Relaxed surfaces of Ag3Cl2F (I4/mmm)

Miller indices refer to the conventional cell with roughly a = 3.9 Å, c = 15.8 Å. A slab's termination, or an adsorbate's site, needn't be the most stable one. Unless it was free, the lattice is the bulk crystal's, which may come from another functional.

A (110) slab (30 Ag, 20 Cl and 10 F atoms), relaxed in r2SCAN:
60
Lattice="8.281 0 0 3.5677 10.2688 0 0 0 25.2709" pbc="T T F"
Cl 5.762 1.274 6.857
Cl 6.168 9.278 6.873
Cl 3.948 4.724 7.034
Cl 7.759 5.816 7.055
Ag 5.066 7.006 7.101
Ag 3.278 2.058 7.233
Ag 7.247 3.35 7.176
Ag 8.67 8.834 7.199
F 10.894 8.264 7.424
Ag 0.068 0.018 7.63
F 1.001 2.088 7.56
Ag 10.172 5.989 7.943
Ag 5.991 0.657 9.584
Ag 4.053 4.213 9.748
Ag 5.77 9.416 9.682
Ag 7.775 5.773 9.827
Cl 3.348 1.517 9.915
Cl 6.669 3.302 9.908
Cl 5.052 6.842 9.887
Cl 8.55 8.374 9.904
Ag 0.876 2.442 10.103
F 1.747 4.807 10.073
F 11.77 10.197 10.129
Ag 2.711 7.755 10.174
Cl 5.849 0.701 12.619
Ag 3.199 1.666 12.612
F 0.906 2.474 12.612
Ag 6.866 3.206 12.612
Cl 4.182 4.212 12.608
Ag 1.759 5.015 12.61
Cl 7.627 5.857 12.61
Ag 4.937 6.807 12.613
F 10.882 7.542 12.618
Ag 8.594 8.421 12.616
Cl 5.927 9.32 12.612
Ag 3.566 10.25 12.615
Ag 0.869 2.442 15.123
F 1.739 4.809 15.146
Ag 2.698 7.75 15.064
F 11.768 10.193 15.1
Cl 3.341 1.52 15.309
Cl 6.666 3.307 15.315
Cl 5.043 6.843 15.339
Cl 8.537 8.371 15.329
Ag 7.767 5.775 15.398
Ag 4.047 4.215 15.466
Ag 5.766 9.418 15.549
Ag 5.986 0.658 15.629
Ag 10.154 5.97 17.288
Ag 0.051 0.003 17.599
F 0.986 2.073 17.664
F 10.88 8.245 17.81
Ag 3.262 2.035 17.996
Ag 7.233 3.337 18.048
Ag 8.656 8.81 18.039
Ag 5.05 6.993 18.123
Cl 3.935 4.705 18.181
Cl 7.742 5.805 18.177
Cl 5.751 1.255 18.358
Cl 6.154 9.266 18.355
